Relaxed surfaces of Sc3In4Co2 (P-6)

Miller indices refer to the conventional cell with roughly a = 7.6 Å, c = 3.4 Å. A slab's termination, or an adsorbate's site, needn't be the most stable one. Unless it was free, the lattice is the bulk crystal's, which may come from another functional.

A (10-10) slab (4 Co, 8 In and 6 Sc atoms, net moment 1.4 μB), relaxed in RPBE with the first 7 atoms held:
18
Lattice="3.4175 0 0 0 7.8213 0 0 0 26.69" pbc="T T F"
In 0 1.014 10.681
Sc 1.709 3.107 12.12
Co 1.709 0 12.457
In 0 5.776 12.467
In 0 1.031 14.223
In 0 3.911 14.715
Sc 1.709 6.56 15.316
In 0 5.001 7.494
In 0 0.202 7.655
Sc 1.709 2.699 8.668
Sc 1.709 6.047 9.941
Co 0 3.945 10.258
Sc 1.709 2.142 16.864
Co 0 7.762 16.995
In 0 4.905 17.454
Sc 1.709 7.031 18.72
Co 1.709 3.547 18.912
In 0 1.637 19.502

A (10-10) slab with H added as an adsorbate (8 Co, 1 H, 16 In and 12 Sc atoms, net moment 2.9 μB), relaxed in RPBE with the first 24 atoms held:
37
Lattice="6.835 0 0 0 7.8213 0 0 0 26.69" pbc="T T F"
In 0 5.001 6.244
In 3.418 5.001 6.244
In 0 0.202 6.405
In 3.418 0.202 6.405
Sc 1.709 2.699 7.418
Sc 5.126 2.699 7.418
Sc 1.709 6.047 8.691
Sc 5.126 6.047 8.691
Co 0 3.945 9.008
Co 3.418 3.945 9.008
In 0 1.014 9.431
In 3.418 1.014 9.431
Sc 1.709 3.107 10.87
Sc 5.126 3.107 10.87
Co 1.709 0 11.207
Co 5.126 0 11.207
In 0 5.776 11.217
In 3.418 5.776 11.217
In 0 1.031 12.973
In 3.418 1.031 12.973
In 0 3.911 13.465
In 3.418 3.911 13.465
Sc 1.709 6.56 14.066
Sc 5.126 6.56 14.066
Sc 5.126 2.117 15.46
Sc 1.709 2.129 15.6
Co 3.451 7.791 15.757
Co 6.802 7.791 15.757
In 0.019 4.9 16.199
In 3.398 4.9 16.199
Sc 1.709 7.136 17.477
Sc 5.126 6.917 17.588
Co 1.709 3.537 17.694
Co 5.126 3.99 17.963
In 3.561 1.767 18.136
In 6.691 1.767 18.136
H 5.126 5.323 18.884

A (10-10) slab with H added as an adsorbate (8 Co, 1 H, 16 In and 12 Sc atoms, net moment 2.8 μB), relaxed in RPBE with the first 24 atoms held:
37
Lattice="6.835 0 0 0 7.8213 0 0 0 26.69" pbc="T T F"
In 0 5.001 6.244
In 3.418 5.001 6.244
In 0 0.202 6.405
In 3.418 0.202 6.405
Sc 1.709 2.699 7.418
Sc 5.126 2.699 7.418
Sc 1.709 6.047 8.691
Sc 5.126 6.047 8.691
Co 0 3.945 9.008
Co 3.418 3.945 9.008
In 0 1.014 9.431
In 3.418 1.014 9.431
Sc 1.709 3.107 10.87
Sc 5.126 3.107 10.87
Co 1.709 0 11.207
Co 5.126 0 11.207
In 0 5.776 11.217
In 3.418 5.776 11.217
In 0 1.031 12.973
In 3.418 1.031 12.973
In 0 3.911 13.465
In 3.418 3.911 13.465
Sc 1.709 6.56 14.066
Sc 5.126 6.56 14.066
Sc 1.742 2.095 15.592
Sc 5.093 2.095 15.592
Co 3.418 7.742 15.726
Co 0 7.795 15.714
In 3.418 5.004 16.161
In 0 4.791 16.255
Co 1.915 3.521 17.65
Co 4.92 3.521 17.65
Sc 1.579 7 17.567
Sc 5.256 7 17.567
In 0 1.818 18.142
In 3.418 1.491 18.258
H 0 6.881 18.833

A (10-10) slab (8 Co, 16 In and 12 Sc atoms, net moment 3 μB), relaxed in RPBE with the first 24 atoms held:
36
Lattice="6.835 0 0 0 7.8213 0 0 0 26.69" pbc="T T F"
In 0 5.001 6.244
In 3.418 5.001 6.244
In 0 0.202 6.405
In 3.418 0.202 6.405
Sc 1.709 2.699 7.418
Sc 5.126 2.699 7.418
Sc 1.709 6.047 8.691
Sc 5.126 6.047 8.691
Co 0 3.945 9.008
Co 3.418 3.945 9.008
In 0 1.014 9.431
In 3.418 1.014 9.431
Sc 1.709 3.107 10.87
Sc 5.126 3.107 10.87
Co 1.709 0 11.207
Co 5.126 0 11.207
In 0 5.776 11.217
In 3.418 5.776 11.217
In 0 1.031 12.973
In 3.418 1.031 12.973
In 0 3.911 13.465
In 3.418 3.911 13.465
Sc 1.709 6.56 14.066
Sc 5.126 6.56 14.066
Sc 1.709 2.139 15.612
Sc 5.126 2.154 15.606
Co 3.426 7.767 15.743
Co 6.827 7.767 15.743
In 0.011 4.91 16.201
In 3.406 4.91 16.201
Sc 1.709 7.049 17.472
Sc 5.126 7.016 17.478
Co 5.126 3.561 17.648
Co 1.709 3.527 17.655
In 3.435 1.637 18.255
In 6.818 1.637 18.255

A (10-10) slab with CH3 added as an adsorbate (1 C, 8 Co, 3 H, 16 In and 12 Sc atoms, net moment 2.9 μB), relaxed in RPBE with the first 24 atoms held:
40
Lattice="6.835 0 0 0 7.8213 0 0 0 26.69" pbc="T T F"
In 0 5.001 6.244
In 3.418 5.001 6.244
In 0 0.202 6.405
In 3.418 0.202 6.405
Sc 1.709 2.699 7.418
Sc 5.126 2.699 7.418
Sc 1.709 6.047 8.691
Sc 5.126 6.047 8.691
Co 0 3.945 9.008
Co 3.418 3.945 9.008
In 0 1.014 9.431
In 3.418 1.014 9.431
Sc 1.709 3.107 10.87
Sc 5.126 3.107 10.87
Co 1.709 0 11.207
Co 5.126 0 11.207
In 0 5.776 11.217
In 3.418 5.776 11.217
In 0 1.031 12.973
In 3.418 1.031 12.973
In 0 3.911 13.465
In 3.418 3.911 13.465
Sc 1.709 6.56 14.066
Sc 5.126 6.56 14.066
Sc 1.753 2.08 15.576
Sc 5.082 2.08 15.576
Co 3.418 7.735 15.726
Co 0 7.777 15.761
In 0 4.771 16.236
In 3.418 5.029 16.157
Co 1.952 3.509 17.624
Co 4.883 3.509 17.624
Sc 1.551 6.974 17.623
Sc 5.284 6.974 17.623
In 0 1.861 18.086
In 3.418 1.46 18.241
C 0 6.597 19.462
H 0 5.508 19.652
H 0.862 7.013 20.027
H 5.973 7.013 20.027

A (10-10) slab with CH3 added as an adsorbate (1 C, 8 Co, 3 H, 16 In and 12 Sc atoms, net moment 2.9 μB), relaxed in RPBE with the first 24 atoms held:
40
Lattice="6.835 0 0 0 7.8213 0 0 0 26.69" pbc="T T F"
In 0 5.001 6.244
In 3.418 5.001 6.244
In 0 0.202 6.405
In 3.418 0.202 6.405
Sc 1.709 2.699 7.418
Sc 5.126 2.699 7.418
Sc 1.709 6.047 8.691
Sc 5.126 6.047 8.691
Co 0 3.945 9.008
Co 3.418 3.945 9.008
In 0 1.014 9.431
In 3.418 1.014 9.431
Sc 1.709 3.107 10.87
Sc 5.126 3.107 10.87
Co 1.709 0 11.207
Co 5.126 0 11.207
In 0 5.776 11.217
In 3.418 5.776 11.217
In 0 1.031 12.973
In 3.418 1.031 12.973
In 0 3.911 13.465
In 3.418 3.911 13.465
Sc 1.709 6.56 14.066
Sc 5.126 6.56 14.066
Sc 5.127 2.104 15.44
Sc 1.709 2.131 15.588
Co 3.472 7.79 15.754
Co 6.781 7.789 15.753
In 0.008 4.894 16.206
In 3.41 4.893 16.208
Sc 1.709 7.165 17.43
Co 1.706 3.516 17.677
Sc 5.126 6.888 17.654
Co 5.13 4.039 18.033
In 3.575 1.776 18.113
In 6.677 1.772 18.114
C 5.131 5.465 19.543
H 4.238 6.097 19.769
H 6.02 6.107 19.761
H 5.141 4.718 20.354
